Relaxed point defects in Ag2HgGeSe4 (I-42m)

Each is one defect in a periodic cell, named by the atoms that it adds and removes. Nearby atoms may have rearranged, and its site needn't be the most stable one. Unless it was free, the lattice is the bulk crystal's, which may come from another functional.

One interstitial Ge atom (Ag12Ge7Hg6Se24, charge +3, atomic moments summing to 0.7 μB), loosely relaxed in r2SCAN:
49
Lattice="2.9614 -8.8843 -6.0652 2.9614 8.8843 -6.0652 8.8843 -2.9614 6.0652" pbc="T T T"
Ag 6.043 -2.861 -8.945
Se 10.409 -1.22 -7.573
Se 4.508 4.643 -7.582
Se 7.324 -4.638 -7.544
Se 4.491 -1.366 -7.493
Se 7.207 1.276 -7.54
Hg 8.885 -2.918 -6.182
Hg 3.569 2.719 -6.18
Ge 5.896 -5.868 -6.076
Ge 5.952 -0.115 -6.068
Ge 11.821 -0.007 -6.08
Hg 8.799 2.787 -6.054
Ge 5.878 5.847 -6.015
Se 4.514 7.253 -4.666
Se 4.563 -4.563 -4.623
Se 10.48 -4.434 -4.595
Se 7.363 -1.342 -4.616
Se 13.256 -1.213 -4.612
Se 10.519 1.342 -4.604
Se 7.344 4.595 -4.608
Se 7.272 -7.079 -4.511
Se 4.637 1.119 -4.48
Ag 5.837 -8.831 -3.201
Ag 6.134 -3.087 -3.203
Ag 12.034 -2.93 -3.155
Ag 5.883 3.003 -3.205
Ag 8.878 0.091 -3.019
Ag 3.021 -5.846 -2.934
Ag 9.008 -5.794 -2.941
Ag 8.778 5.976 -2.904
Ag 2.991 -0.091 -2.802
Se 10.203 -7.576 -1.492
Se 4.346 -1.909 -1.535
Se 1.637 1.629 -1.456
Se 10.264 4.382 -1.509
Se 7.476 -4.398 -1.394
Se 10.238 -1.644 -1.345
Se 7.471 1.665 -1.296
Hg 11.79 -11.747 -0.016
Hg 11.781 -6.026 -0.03
Hg 5.07 -0.019 -0.01
Ge 8.871 0.032 0.03
Ge 8.883 3.209 0.009
Ge 8.878 -3.183 0.053
Se 10.279 1.694 1.331
Se 7.517 -1.635 1.368
Se 10.34 -4.317 1.499
Ag 8.849 -5.855 2.922
Ag 8.933 0.035 3.046

Se in place of one Ag atom (Ag11Ge6Hg6Se25, charge +1), loosely relaxed in r2SCAN:
48
Lattice="2.9614 -8.8843 -6.0652 2.9614 8.8843 -6.0652 8.8843 -2.9614 6.0652" pbc="T T T"
Ag 5.974 -2.821 -9.022
Se 6.358 3.202 -8.314
Se 7.242 -4.633 -7.631
Se 4.436 -1.317 -7.572
Se 10.379 -1.319 -7.617
Se 4.612 4.434 -7.243
Se 7.38 1.336 -7.134
Ge 5.868 -5.936 -6.166
Hg 8.827 -3.031 -6.19
Hg 14.621 -2.9 -6.173
Ge 5.764 -0.122 -6.02
Se 4.528 -4.554 -4.778
Se 7.226 -7.216 -4.672
Se 10.582 -4.519 -4.713
Se 7.263 -1.365 -4.658
Se 13.316 -1.084 -4.739
Se 4.528 7.357 -4.666
Se 10.52 1.248 -4.569
Se 4.546 1.313 -4.561
Se 7.309 4.68 -4.451
Ag 12.059 -2.829 -3.341
Ag 8.859 -5.77 -3.201
Ag 5.787 -8.718 -3.063
Ag 5.894 -3.008 -3.133
Ag 5.979 2.912 -3.062
Ag 2.937 -0.056 -2.997
Ag 8.878 -0.079 -2.968
Se 10.062 -7.546 -1.642
Se 10.229 -1.807 -1.555
Se 7.488 -4.323 -1.489
Se 4.312 -1.673 -1.464
Se 1.564 1.598 -1.534
Se 10.322 4.151 -1.544
Se 7.523 1.555 -1.447
Hg 11.663 -6.045 -0.156
Ge 8.82 -8.916 -0.114
Ge 8.897 2.918 -0.054
Ge 8.85 -3.026 -0.02
Hg 5.866 -0.046 0.018
Ge 3.028 -2.886 0.122
Hg 11.483 -0.329 0.209
Hg 6.169 -5.69 0.36
Se 10.232 -4.349 1.421
Se 7.584 -1.611 1.426
Se 10.311 1.688 1.449
Ag 9.085 -6.118 3.008
Ag 8.919 0.075 2.974
Ag 6.081 -2.884 3.178

Se in place of one Hg atom (Ag12Ge6Hg5Se25, charge +1, atomic moments summing to 0.7 μB), relaxed in r2SCAN:
48
Lattice="2.9614 -8.8843 -6.0652 2.9614 8.8843 -6.0652 8.8843 -2.9614 6.0652" pbc="T T T"
Ag 8.705 -0.051 -9.302
Ag 5.871 -2.95 -8.945
Se 10.458 -1.266 -7.634
Se 7.232 1.34 -7.591
Se 4.642 4.46 -7.592
Se 7.372 -4.537 -7.527
Se 4.52 -1.314 -7.486
Ge 5.96 -5.849 -6.105
Hg 8.973 -2.92 -6.108
Ge 5.937 0.002 -6.082
Hg 2.977 2.908 -6.085
Hg 8.829 2.874 -6.069
Se 13.043 -1.392 -4.765
Se 4.582 6.978 -4.721
Se 7.239 -7.252 -4.625
Se 4.628 -4.542 -4.6
Se 7.355 -1.266 -4.648
Se 4.605 1.332 -4.599
Se 10.513 1.399 -4.6
Se 7.423 4.661 -4.611
Se 10.527 -4.535 -4.546
Ag 2.917 -6.05 -3.269
Ag 5.965 3.038 -3.179
Ag 6.085 -2.948 -3.126
Ag 8.84 -5.873 -3.035
Ag 8.816 0.168 -2.989
Ag 11.82 -2.849 -2.932
Ag 2.96 0.249 -2.795
Se 4.338 -1.651 -1.594
Se 10.207 -7.497 -1.478
Se 10.135 -1.529 -1.462
Se 7.516 -4.298 -1.418
Se 7.429 1.673 -1.402
Se 1.534 1.746 -1.341
Se 10.332 4.108 -1.308
Ge 8.813 -8.834 -0.055
Ge 3.093 -3.094 -0.142
Ge 8.87 -2.932 0.01
Hg 5.818 -0.063 0.02
Hg 11.799 -5.954 0.06
Ge 8.79 2.859 0.144
Se 11.572 5.34 0.307
Se 10.354 -4.113 1.464
Se 7.506 -1.602 1.464
Se 10.271 1.586 1.51
Ag 9.193 -5.959 2.822
Ag 8.87 0.006 3.023
Ag 6.137 -2.955 3.259

Ag in place of one Se atom (Ag13Ge6Hg6Se23, charge +1), relaxed in r2SCAN:
48
Lattice="2.9614 -8.8843 -6.0652 2.9614 8.8843 -6.0652 8.8843 -2.9614 6.0652" pbc="T T T"
Ag 5.952 -2.924 -8.895
Se 7.284 -4.7 -7.589
Se 10.375 -1.334 -7.494
Se 4.591 -1.241 -7.525
Se 4.585 4.389 -7.318
Ag 6.507 2.622 -6.433
Hg 3.035 -2.951 -6.178
Ge 5.905 -5.953 -6.091
Ge 5.993 0.194 -6.136
Hg 8.706 -3.049 -6.045
Se 10.569 -4.479 -4.68
Se 7.265 -1.282 -4.676
Se 7.382 -7.129 -4.628
Se 4.659 -4.515 -4.645
Se 13.149 -1.365 -4.634
Se 10.521 1.2 -4.562
Se 7.345 4.579 -4.629
Se 4.547 7.198 -4.597
Se 4.394 1.071 -4.437
Ag 6.385 -9.165 -3.524
Ag 2.711 -5.549 -3.325
Ag 5.871 2.863 -3.323
Ag 5.935 -2.825 -3.089
Ag 9.038 -5.774 -3.014
Ag 11.813 -2.904 -2.963
Ag 8.75 0.009 -2.962
Ag 11.98 2.783 -3.019
Ag 2.668 -0.115 -2.803
Ag 8.92 5.944 -2.818
Se 10.226 -7.548 -1.491
Se 7.543 -4.224 -1.536
Se 7.467 1.694 -1.479
Se 10.311 4.191 -1.487
Se 4.286 -1.63 -1.446
Se 10.162 -1.592 -1.417
Se 1.46 1.679 -1.411
Ge 8.895 -8.919 -0.075
Ge 2.974 -2.951 0.008
Ge 8.879 -2.975 0.028
Hg 5.946 0.009 -0.014
Ge 8.876 2.951 -0.015
Hg 11.809 5.874 0.001
Hg 6.383 -5.819 0.163
Hg 11.637 -0.239 0.377
Se 10.209 -4.378 1.413
Se 7.477 -1.683 1.467
Se 10.259 1.725 1.513
Ag 8.836 0.033 2.873

Ag in place of one Se atom (Ag13Ge6Hg6Se23, charge +3), loosely relaxed in r2SCAN:
48
Lattice="2.9614 -8.8843 -6.0652 2.9614 8.8843 -6.0652 8.8843 -2.9614 6.0652" pbc="T T T"
Ag 5.956 -2.801 -9.021
Se 7.226 -4.581 -7.643
Se 10.428 -1.293 -7.621
Se 4.489 -1.296 -7.542
Se 4.734 4.27 -7.389
Hg 9.012 -3.183 -6.345
Ge 5.933 -5.866 -6.079
Ge 5.597 -0.161 -5.831
Ag 6.075 2.418 -5.839
Se 7.341 -1.326 -4.847
Se 7.415 -7.058 -4.652
Se 10.637 -4.465 -4.695
Se 13.207 -1.352 -4.728
Se 4.592 7.206 -4.699
Se 4.79 -4.352 -4.609
Se 10.474 1.158 -4.557
Se 7.295 4.49 -4.569
Se 4.212 1.088 -4.344
Ag 6.38 -9.113 -3.634
Ag 2.666 -5.368 -3.641
Ag 9.051 -5.714 -3.06
Ag 12.091 2.635 -3.096
Ag 11.881 -2.818 -3.043
Ag 6.141 -2.721 -3.001
Ag 8.685 -0.14 -2.991
Ag 5.821 2.769 -3.012
Ag 8.967 5.859 -2.814
Ag 2.55 -0.117 -2.599
Se 10.387 4.108 -1.553
Se 10.184 -7.492 -1.503
Se 7.615 -4.226 -1.474
Se 4.324 -1.641 -1.463
Se 10.206 -1.61 -1.444
Se 7.55 1.606 -1.436
Se 1.436 1.842 -1.414
Ge 8.879 -8.911 -0.095
Hg 11.809 -6.021 -0.001
Ge 3.024 -3.009 -0.024
Hg 5.926 0.009 0.029
Ge 8.931 2.962 -0.038
Ge 8.918 -2.939 0.061
Hg 11.537 -0.029 0.16
Hg 6.459 -5.649 0.388
Se 10.258 -4.332 1.494
Se 7.462 -1.702 1.48
Se 10.244 1.75 1.556
Ag 8.721 0.086 2.833
Hg 8.876 -3.022 5.918

Ag in place of one Se atom (Ag13Ge6Hg6Se23, charge -1), relaxed in r2SCAN:
48
Lattice="2.9614 -8.8843 -6.0652 2.9614 8.8843 -6.0652 8.8843 -2.9614 6.0652" pbc="T T T"
Ag 5.959 -2.795 -8.845
Se 7.273 -4.608 -7.533
Se 10.503 -1.447 -7.462
Se 4.477 -1.26 -7.412
Se 4.548 4.453 -7.272
Ag 6.489 2.693 -6.618
Ge 5.912 -5.907 -6.054
Ge 5.87 0.268 -6.059
Hg 14.76 -3.006 -5.998
Hg 8.653 -2.88 -5.968
Ge 11.858 -0.036 -6.032
Ge 5.944 5.918 -5.923
Se 10.53 1.406 -4.781
Se 7.483 -7.129 -4.728
Se 7.357 4.509 -4.695
Se 10.505 -4.471 -4.648
Se 4.701 -4.416 -4.64
Se 13.211 -1.352 -4.545
Se 7.171 -1.206 -4.546
Se 4.591 7.307 -4.517
Se 4.392 1.236 -4.302
Ag 6.415 -9.027 -3.35
Ag 2.779 -5.473 -3.293
Ag 8.985 0.119 -3.159
Ag 5.969 2.966 -3.11
Ag 11.944 2.743 -3.033
Ag 8.927 5.823 -2.976
Ag 8.959 -5.711 -2.903
Ag 6.132 -2.957 -2.895
Ag 11.788 -2.892 -2.933
Ag 2.725 -0.089 -2.772
Se 10.213 -7.635 -1.506
Hg 5.94 -6.989 -1.46
Se 7.584 1.629 -1.467
Se 10.322 4.211 -1.454
Se 4.259 -1.696 -1.427
Se 10.149 -1.533 -1.398
Se 1.479 1.691 -1.358
Se 7.476 -4.385 -1.238
Hg 11.744 -5.938 -0.094
Hg 5.968 -0.081 -0.101
Ge 8.863 -2.992 0.016
Ge 8.866 2.992 0.022
Hg 11.621 -0.216 0.38
Se 10.207 -4.326 1.488
Se 7.522 -1.639 1.487
Se 10.285 1.805 1.55
Ag 8.93 0.039 2.873

Ag in place of one Se atom (Ag13Ge6Hg6Se23, charge -3), loosely relaxed in r2SCAN:
48
Lattice="2.9614 -8.8843 -6.0652 2.9614 8.8843 -6.0652 8.8843 -2.9614 6.0652" pbc="T T T"
Hg 5.834 0.013 -11.784
Ag 5.968 -2.647 -8.925
Ag 6.31 0.362 -8.781
Se 7.317 -4.562 -7.598
Se 10.327 -1.341 -7.561
Se 4.655 4.496 -7.501
Hg 8.251 2.323 -7.286
Se 4.339 -1.491 -7.226
Ge 5.979 -5.87 -6.09
Ge 5.961 0.083 -6.085
Hg 8.698 -2.864 -5.982
Ge 11.561 0.099 -5.985
Hg 3.106 2.885 -5.948
Ge 6.121 5.696 -5.854
Se 10.153 1.648 -4.877
Se 7.692 4.191 -4.844
Se 7.502 -7.085 -4.702
Se 4.717 -4.399 -4.722
Se 10.627 -4.392 -4.624
Se 13.136 -1.09 -4.542
Se 4.724 7.335 -4.524
Se 7.245 -1.292 -4.435
Se 4.604 1.312 -4.399
Ag 6.082 -8.587 -3.108
Ag 3.227 -5.764 -3.058
Ag 9.086 0.131 -3.055
Ag 6.141 3.078 -3.085
Ag 9.045 -5.628 -2.957
Ag 11.701 2.668 -3.024
Ag 8.717 5.822 -3.044
Ag 12.113 -2.842 -2.89
Ag 2.954 -0.029 -2.853
Ag 6.116 -3.056 -2.833
Se 10.057 -7.687 -1.543
Se 4.345 -1.71 -1.398
Se 7.622 1.64 -1.367
Se 10.298 4.356 -1.406
Se 10.272 -1.556 -1.35
Se 1.58 1.641 -1.334
Se 7.62 -4.367 -1.208
Hg 11.448 -6.043 -0.057
Hg 5.965 -0.114 -0.06
Ge 8.924 -2.942 0.088
Ge 8.951 3.03 0.058
Se 10.369 1.759 1.503
Se 10.165 -4.299 1.641
Se 7.573 -1.601 1.568
Ag 9.032 0.077 2.994

Ag in place of one Se atom (Ag13Ge6Hg6Se23, charge +2, atomic moments summing to 0.7 μB), relaxed in r2SCAN:
48
Lattice="2.9614 -8.8843 -6.0652 2.9614 8.8843 -6.0652 8.8843 -2.9614 6.0652" pbc="T T T"
Ag 5.958 -2.88 -8.964
Se 7.265 -4.653 -7.624
Se 10.389 -1.321 -7.565
Se 4.547 -1.282 -7.541
Se 4.692 4.288 -7.335
Hg 8.83 -3.092 -6.157
Ge 5.911 -5.903 -6.099
Ge 5.857 0.032 -6.035
Ag 6.402 2.504 -6.036
Se 10.629 -4.464 -4.712
Se 4.72 -4.406 -4.652
Se 7.277 -1.375 -4.715
Se 13.152 -1.353 -4.687
Se 4.549 7.21 -4.655
Se 7.378 -7.087 -4.638
Se 10.491 1.202 -4.57
Se 7.303 4.585 -4.549
Se 4.315 1.067 -4.403
Ag 6.359 -9.13 -3.573
Ag 2.624 -5.384 -3.568
Ag 5.841 2.789 -3.185
Ag 9.065 -5.737 -3.08
Ag 12.091 2.663 -3.06
Ag 11.844 -2.863 -2.986
Ag 6.006 -2.833 -2.975
Ag 8.737 -0.068 -3.018
Ag 8.986 5.91 -2.776
Ag 2.607 -0.095 -2.711
Se 10.189 -7.516 -1.509
Se 7.604 -4.254 -1.497
Se 7.517 1.635 -1.474
Se 10.374 4.119 -1.536
Se 4.292 -1.616 -1.442
Se 10.179 -1.593 -1.429
Se 1.429 1.769 -1.41
Ge 8.866 -8.909 -0.098
Hg 11.844 -5.948 -0.084
Hg 11.801 5.872 -0.082
Ge 2.982 -2.971 -0.011
Ge 8.897 -2.949 0.041
Hg 5.94 0.03 0.019
Ge 8.914 2.942 -0.042
Hg 6.371 -5.682 0.312
Hg 11.607 -0.183 0.315
Se 10.234 -4.346 1.458
Se 7.463 -1.69 1.473
Se 10.257 1.724 1.521
Ag 8.771 0.071 2.849

Ag in place of one Se atom (Ag13Ge6Hg6Se23, charge -2, atomic moments summing to 0.6 μB), loosely relaxed in r2SCAN:
48
Lattice="2.9614 -8.8843 -6.0652 2.9614 8.8843 -6.0652 8.8843 -2.9614 6.0652" pbc="T T T"
Hg 5.883 0.012 -11.99
Ag 5.974 -2.647 -8.911
Ag 6.283 0.308 -8.65
Se 7.309 -4.552 -7.581
Se 10.37 -1.344 -7.55
Se 4.632 4.475 -7.494
Hg 8.174 2.258 -7.263
Se 4.422 -1.434 -7.202
Ge 5.976 -5.863 -6.081
Hg 8.735 -2.901 -5.971
Ge 11.678 0.043 -6.035
Ge 6.01 0.112 -5.982
Ge 6.019 5.803 -5.962
Hg 3.03 2.859 -5.937
Se 10.305 1.537 -4.857
Se 7.517 4.369 -4.842
Se 7.486 -7.078 -4.683
Se 4.724 -4.384 -4.702
Se 10.63 -4.404 -4.584
Se 13.221 -1.178 -4.556
Se 4.684 7.385 -4.524
Se 7.273 -1.318 -4.404
Se 4.591 1.347 -4.383
Ag 6.108 -8.596 -3.102
Ag 3.219 -5.773 -3.088
Ag 6.125 3.084 -3.074
Ag 9.062 0.137 -3.047
Ag 11.753 2.758 -3.003
Ag 8.777 5.847 -3.048
Ag 9.012 -5.625 -2.939
Ag 12.112 -2.858 -2.872
Ag 2.923 0 -2.899
Ag 6.105 -3.037 -2.807
Se 10.115 -7.671 -1.555
Se 4.312 -1.663 -1.427
Se 10.247 -1.59 -1.383
Se 7.608 1.648 -1.376
Se 1.585 1.662 -1.368
Se 10.269 4.331 -1.423
Se 7.528 -4.438 -1.184
Hg 11.507 -6.067 0.005
Ge 8.892 -2.988 0.047
Hg 5.964 -0.087 -0.028
Ge 8.93 3.014 0.076
Se 7.575 -1.622 1.533
Se 10.375 1.766 1.513
Se 10.184 -4.312 1.59
Ag 9.024 0.064 2.948

Hg in place of one Se atom (Ag12Ge6Hg7Se23, charge +2), relaxed in r2SCAN:
48
Lattice="2.9614 -8.8843 -6.0652 2.9614 8.8843 -6.0652 8.8843 -2.9614 6.0652" pbc="T T T"
Ag 5.884 -2.926 -9.036
Se 7.243 -4.618 -7.594
Hg 7.33 1.417 -7.586
Se 4.528 -1.338 -7.517
Se 10.346 -1.268 -7.484
Se 4.643 4.419 -7.46
Ge 5.916 -5.92 -6.097
Hg 8.858 -3.122 -6.123
Ge 5.941 5.876 -6.061
Ge 5.758 -0.162 -5.899
Se 4.684 -4.448 -4.666
Se 13.164 -1.337 -4.656
Se 7.333 -7.16 -4.636
Se 10.578 -4.537 -4.637
Se 7.313 -1.365 -4.635
Se 10.499 1.344 -4.57
Se 4.547 7.199 -4.635
Se 4.493 1.262 -4.545
Se 7.259 4.56 -4.545
Ag 6.135 -8.993 -3.35
Ag 2.865 -5.652 -3.348
Ag 9.002 -5.869 -3.057
Ag 5.907 2.875 -3.061
Ag 5.977 -2.909 -2.963
Ag 11.87 -2.92 -3.033
Ag 8.844 0.011 -2.994
Ag 2.83 -0.036 -2.915
Ag 11.95 2.881 -2.941
Ag 8.798 5.98 -2.893
Se 10.211 -7.599 -1.517
Se 7.626 -4.278 -1.499
Se 10.207 -1.627 -1.459
Se 10.227 4.275 -1.501
Se 4.288 -1.639 -1.434
Se 7.514 1.609 -1.429
Se 1.543 1.665 -1.441
Ge 8.85 -8.862 -0.021
Hg 11.727 -5.999 -0.035
Ge 8.907 -2.945 0.037
Hg 11.759 -0.055 0.019
Hg 5.936 -0.043 0.007
Ge 8.899 2.943 -0.015
Hg 6.202 -5.628 0.258
Se 10.234 -4.329 1.462
Se 7.503 -1.682 1.487
Se 10.266 1.655 1.453
Ag 8.896 -0.003 2.903
Hg 8.868 -3.005 6.001

Hg in place of one Se atom (Ag12Ge6Hg7Se23, charge -2), loosely relaxed in r2SCAN:
48
Lattice="2.9614 -8.8843 -6.0652 2.9614 8.8843 -6.0652 8.8843 -2.9614 6.0652" pbc="T T T"
Hg 5.844 -0.063 -11.866
Ag 5.973 -2.664 -8.935
Hg 6.641 0.771 -8.928
Se 7.261 -4.614 -7.599
Se 10.28 -1.388 -7.418
Se 4.624 4.419 -7.369
Se 4.406 -1.405 -7.309
Hg 8.369 2.369 -7.141
Ge 5.945 -5.915 -6.064
Ge 5.994 0.124 -6.085
Ge 11.6 0.065 -6.025
Ge 6.088 5.739 -5.966
Hg 8.552 -3.015 -5.89
Hg 2.949 2.786 -5.788
Se 4.746 -4.351 -4.755
Se 10.368 1.585 -4.753
Se 7.518 -7.07 -4.685
Se 7.568 4.422 -4.73
Se 10.597 -4.421 -4.63
Se 13.071 -1.173 -4.62
Se 4.765 7.197 -4.602
Se 7.196 -1.317 -4.419
Se 4.615 1.317 -4.384
Ag 6.401 -8.884 -3.283
Ag 2.885 -5.378 -3.348
Ag 9.02 0.089 -3.118
Ag 6.119 3.056 -3.061
Ag 9.055 -5.615 -2.9
Ag 11.976 -2.846 -2.895
Ag 2.933 0.012 -2.877
Ag 11.885 2.751 -2.949
Ag 8.755 5.932 -2.935
Ag 6.112 -3.1 -2.793
Se 10.068 -7.708 -1.552
Se 4.319 -1.704 -1.427
Se 10.216 -1.536 -1.35
Se 7.602 1.61 -1.401
Se 10.275 4.309 -1.412
Se 1.555 1.581 -1.3
Se 7.587 -4.406 -1.156
Hg 11.502 -5.977 -0.194
Hg 5.973 -0.121 -0.028
Ge 8.917 -2.955 0.105
Ge 8.908 2.986 0.051
Se 10.338 1.767 1.541
Se 10.229 -4.302 1.588
Se 7.573 -1.601 1.576
Ag 9.06 0.027 3.02

Hg in place of one Se atom (Ag12Ge6Hg7Se23, charge +1, atomic moments summing to 0.7 μB), relaxed in r2SCAN:
48
Lattice="2.9614 -8.8843 -6.0652 2.9614 8.8843 -6.0652 8.8843 -2.9614 6.0652" pbc="T T T"
Ag 5.887 -2.915 -8.988
Hg 7.464 1.575 -7.707
Se 7.258 -4.631 -7.588
Se 4.492 -1.362 -7.494
Se 10.327 -1.292 -7.485
Se 4.645 4.395 -7.444
Ge 5.916 -5.923 -6.101
Ge 11.791 0.002 -6.096
Ge 5.936 5.862 -6.057
Hg 8.768 -3.065 -6.033
Ge 5.877 -0.026 -6.05
Hg 2.93 2.841 -5.94
Se 7.362 -7.16 -4.659
Se 10.574 -4.523 -4.657
Se 4.685 -4.449 -4.683
Se 7.246 -1.373 -4.601
Se 13.127 -1.359 -4.641
Se 10.506 1.332 -4.572
Se 7.275 4.557 -4.553
Se 4.541 7.187 -4.622
Se 4.502 1.218 -4.513
Ag 6.149 -8.994 -3.377
Ag 2.842 -5.646 -3.388
Ag 9.021 -5.855 -3.051
Ag 5.9 2.872 -3.09
Ag 11.84 -2.926 -2.977
Ag 8.837 -0.018 -3.037
Ag 5.947 -2.921 -2.934
Ag 2.82 -0.043 -2.915
Ag 11.942 2.849 -2.912
Ag 8.8 5.969 -2.882
Se 10.202 -7.616 -1.509
Se 7.635 -4.27 -1.496
Se 7.53 1.61 -1.456
Se 10.236 4.272 -1.492
Se 4.271 -1.635 -1.423
Se 10.2 -1.593 -1.424
Se 1.529 1.657 -1.433
Hg 11.734 -5.972 -0.064
Ge 8.911 -2.952 0.045
Hg 5.956 -0.039 -0.012
Ge 8.893 2.938 -0.015
Hg 11.824 5.886 -0.032
Hg 6.181 -5.68 0.194
Se 10.282 1.667 1.449
Se 10.204 -4.35 1.48
Se 7.498 -1.684 1.49
Ag 8.902 0.01 2.888

Hg in place of one Se atom (Ag12Ge6Hg7Se23, charge -1, atomic moments summing to 0.7 μB), relaxed in r2SCAN:
48
Lattice="2.9614 -8.8843 -6.0652 2.9614 8.8843 -6.0652 8.8843 -2.9614 6.0652" pbc="T T T"
Hg 5.857 -0.038 -11.993
Ag 5.957 -2.716 -8.967
Hg 7.035 1.116 -8.845
Se 7.266 -4.562 -7.578
Se 10.339 -1.357 -7.457
Se 4.581 -1.248 -7.352
Se 4.568 4.39 -7.406
Hg 8.168 2.214 -6.291
Ge 5.945 -5.891 -6.086
Ge 11.739 0.032 -6.085
Ge 5.963 5.784 -6.029
Hg 8.655 -2.986 -5.905
Ge 6.082 0.187 -5.941
Hg 2.893 2.734 -5.85
Se 7.52 -7.049 -4.705
Se 4.756 -4.336 -4.736
Se 10.475 1.479 -4.724
Se 7.404 4.503 -4.68
Se 10.588 -4.458 -4.614
Se 13.123 -1.244 -4.617
Se 4.68 7.244 -4.635
Se 7.248 -1.345 -4.387
Se 4.545 1.289 -4.363
Ag 6.502 -9.017 -3.459
Ag 2.796 -5.333 -3.451
Ag 9.032 0.091 -3.062
Ag 6.03 3.013 -3.035
Ag 8.801 5.948 -2.966
Ag 9.001 -5.625 -2.888
Ag 11.936 -2.884 -2.917
Ag 2.83 -0.03 -2.881
Ag 11.907 2.834 -2.947
Ag 6.108 -3.084 -2.775
Se 10.171 -7.635 -1.549
Se 4.266 -1.706 -1.458
Se 10.156 -1.65 -1.375
Se 1.543 1.644 -1.353
Se 7.585 1.602 -1.416
Se 10.239 4.298 -1.45
Se 7.449 -4.519 -1.151
Hg 11.711 -5.908 -0.192
Hg 5.931 -0.119 -0.045
Ge 8.9 2.972 0.038
Ge 8.825 -3.05 0.06
Se 10.226 -4.344 1.512
Se 7.549 -1.634 1.526
Se 10.348 1.745 1.494
Ag 9.007 0.038 2.928

Hg in place of one Ge atom (Ag12Ge5Hg7Se24, charge -2), loosely relaxed in r2SCAN:
48
Lattice="2.9614 -8.8843 -6.0652 2.9614 8.8843 -6.0652 8.8843 -2.9614 6.0652" pbc="T T T"
Ag 5.954 -2.994 -9.123
Se 4.411 -1.462 -7.751
Se 7.331 1.399 -7.73
Se 7.249 -4.588 -7.511
Se 10.439 -1.413 -7.481
Se 4.514 4.565 -7.46
Ge 5.899 -5.908 -6.059
Ge 11.79 -0.051 -6.068
Ge 5.918 5.887 -6.058
Hg 14.746 -3.017 -5.985
Hg 5.885 -0.109 -6.033
Hg 8.727 -2.964 -5.933
Hg 3.02 2.819 -5.89
Se 7.333 -7.226 -4.676
Se 10.491 -4.602 -4.661
Se 4.56 -4.527 -4.665
Se 7.365 4.614 -4.667
Se 13.184 -1.298 -4.584
Se 10.543 1.39 -4.646
Se 4.624 7.262 -4.591
Se 7.443 -1.422 -4.342
Se 4.529 1.454 -4.346
Ag 6.042 -8.855 -3.085
Ag 11.762 -2.907 -3.106
Ag 8.894 -5.865 -3.012
Ag 2.958 -5.807 -3.02
Ag 5.922 -3.015 -3.014
Ag 2.871 0.058 -2.963
Ag 9.032 0.094 -2.974
Ag 6.022 3.101 -3.046
Se 10.142 -7.618 -1.49
Se 4.253 -1.648 -1.487
Se 7.531 1.625 -1.484
Se 10.213 4.286 -1.45
Se 7.562 -4.302 -1.398
Se 10.255 -1.61 -1.392
Se 1.519 1.629 -1.373
Hg 5.881 -6.041 -0.196
Hg 11.832 -5.946 -0.221
Hg 5.905 -0.048 -0.092
Ge 8.922 -2.974 0.03
Ge 8.863 2.93 -0.001
Se 10.279 -4.32 1.441
Se 7.562 -1.6 1.44
Se 10.233 1.619 1.41
Ag 8.931 -5.892 3.029
Ag 8.911 0.036 3.007
Ag 5.952 -2.909 3.055

Hg in place of one Ge atom (Ag12Ge5Hg7Se24, charge -1, atomic moments summing to 0.8 μB), loosely relaxed in r2SCAN:
48
Lattice="2.9614 -8.8843 -6.0652 2.9614 8.8843 -6.0652 8.8843 -2.9614 6.0652" pbc="T T T"
Ag 5.945 -2.988 -9.128
Se 4.411 -1.493 -7.722
Se 7.354 1.418 -7.736
Se 7.242 -4.559 -7.522
Se 10.425 -1.407 -7.48
Se 4.525 4.546 -7.461
Ge 5.89 -5.92 -6.066
Hg 5.904 -0.084 -6.062
Ge 11.783 -0.049 -6.061
Ge 5.922 5.877 -6.055
Hg 14.753 -3.011 -5.984
Hg 8.749 -2.966 -5.924
Hg 3.006 2.839 -5.893
Se 7.341 -7.213 -4.689
Se 10.502 -4.599 -4.651
Se 4.574 -4.522 -4.675
Se 7.355 4.6 -4.65
Se 13.179 -1.306 -4.582
Se 10.536 1.385 -4.632
Se 4.627 7.261 -4.591
Se 7.43 -1.408 -4.353
Se 4.538 1.452 -4.359
Ag 6.055 -8.854 -3.097
Ag 11.787 -2.934 -3.079
Ag 8.893 -5.865 -3.008
Ag 2.961 -5.809 -3.039
Ag 5.917 -2.999 -3.014
Ag 2.882 0.059 -2.971
Ag 9.02 0.078 -2.955
Ag 5.992 3.097 -3.019
Se 10.132 -7.629 -1.499
Se 4.245 -1.652 -1.491
Se 7.531 1.631 -1.482
Se 10.226 4.302 -1.462
Se 7.557 -4.294 -1.414
Se 10.274 -1.617 -1.407
Se 1.524 1.624 -1.392
Hg 5.897 -6.027 -0.174
Hg 11.784 -5.973 -0.186
Hg 5.898 -0.064 -0.091
Ge 8.915 -2.982 0.028
Ge 8.873 2.949 -0.019
Se 10.278 -4.318 1.441
Se 7.565 -1.6 1.434
Se 10.223 1.63 1.416
Ag 8.939 -5.905 3.039
Ag 8.906 0.031 3.007
Ag 5.937 -2.901 3.055
